Relaxed surfaces of HfTiSb (I4/mmm)

Miller indices refer to the conventional cell with roughly a = 4.0 Å, c = 15.2 Å. A slab's termination, or an adsorbate's site, needn't be the most stable one. Unless it was free, the lattice is the bulk crystal's, which may come from another functional.

A (001) slab (4 Hf, 4 Sb and 4 Ti atoms), relaxed in r2SCAN:
12
Lattice="3.958 0 0 0 3.958 0 0 0 28.229" pbc="T T F"
Hf 0 0 8.042
Sb 1.979 1.979 8.099
Ti 1.979 0 10.253
Ti 0 1.979 10.253
Sb 1.979 1.979 12.299
Hf 0 0 13.014
Hf 1.979 1.979 15.215
Sb 0 0 15.93
Ti 1.979 0 17.976
Ti 0 1.979 17.976
Sb 0 0 20.13
Hf 1.979 1.979 20.187

A (110) slab (8 Hf, 8 Sb and 8 Ti atoms), relaxed in r2SCAN:
24
Lattice="5.5975 0 0 -2.7987 7.7091 0 0 0 26.1949" pbc="T T F"
Ti 1.991 0 8.099
Sb -0.086 2.026 8.625
Sb 2.713 5.683 8.625
Hf 2.696 2.787 9.119
Hf -0.103 4.922 9.119
Ti 4.009 0 10.04
Ti 1.237 0 10.446
Hf -0.004 2.743 11.557
Hf 2.795 4.966 11.557
Sb 2.802 2.036 11.811
Sb 0.003 5.673 11.811
Ti 4.326 0 12.967
Ti 1.527 0 13.228
Sb 0.003 2.036 14.384
Sb 2.802 5.673 14.384
Hf 2.795 2.743 14.638
Hf -0.004 4.966 14.638
Ti 4.036 0 15.749
Ti 1.21 0 16.155
Hf -0.103 2.787 17.076
Hf 2.696 4.922 17.076
Sb 2.713 2.026 17.57
Sb -0.086 5.683 17.57
Ti 4.789 0 18.096

A (112) slab (8 Hf, 8 Sb and 8 Ti atoms), relaxed in r2SCAN with the first 12 atoms held:
24
Lattice="5.5975 0 0 0 8.2014 0 0 0 24.1407" pbc="T T F"
Sb 2.799 0.949 10.131
Hf 0 1.639 10.381
Ti 1.399 6.769 10.755
Ti 4.198 6.769 10.755
Hf 2.799 3.697 11.129
Sb 0 4.388 11.379
Sb 0 8.195 12.761
Hf 2.799 0.684 13.012
Ti 1.399 5.814 13.386
Ti 4.198 5.814 13.386
Hf 0 2.742 13.759
Sb 2.799 3.433 14.01
Sb 0 2.072 7.342
Hf 2.799 2.64 7.991
Ti 1.282 7.837 8.212
Ti 4.315 7.837 8.212
Sb 2.799 5.44 8.476
Hf 0 4.797 8.59
Hf 0 7.785 15.551
Sb 2.799 7.143 15.665
Ti 1.282 4.745 15.929
Ti 4.315 4.745 15.929
Hf 2.799 1.741 16.15
Sb 0 2.309 16.798

A (116) slab (12 Hf, 12 Sb and 12 Ti atoms), relaxed in r2SCAN:
36
Lattice="5.5975 0 0 0 11.3985 0 0 0 26.6373" pbc="T T F"
Sb 2.799 4.148 7.674
Hf 0 3.873 7.991
Ti 1.352 6.403 8.759
Ti 4.246 6.403 8.759
Sb 0 8.895 8.943
Hf 2.799 1.796 9.582
Sb 0 1.707 9.839
Hf 2.799 9.012 9.894
Ti 1.414 4.189 10.431
Ti 4.183 4.189 10.431
Sb 2.799 6.535 11.155
Hf 0 10.598 11.339
Hf 0 7.178 11.437
Sb 2.799 11.201 11.758
Ti 1.406 2.165 12.379
Ti 4.191 2.165 12.379
Sb 0 4.581 12.893
Hf 2.799 8.653 13.109
Hf 2.799 4.927 13.528
Sb 0 8.999 13.745
Ti 1.406 0.016 14.258
Ti 4.191 0.016 14.258
Sb 2.799 2.379 14.879
Hf 0 6.403 15.2
Hf 0 2.982 15.298
Sb 2.799 7.045 15.482
Ti 1.414 9.391 16.206
Ti 4.183 9.391 16.206
Hf 2.799 4.568 16.743
Sb 0 0.475 16.798
Hf 2.799 0.386 17.055
Sb 0 4.685 17.695
Ti 1.352 7.177 17.878
Ti 4.246 7.177 17.878
Hf 0 9.707 18.647
Sb 2.799 9.432 18.963
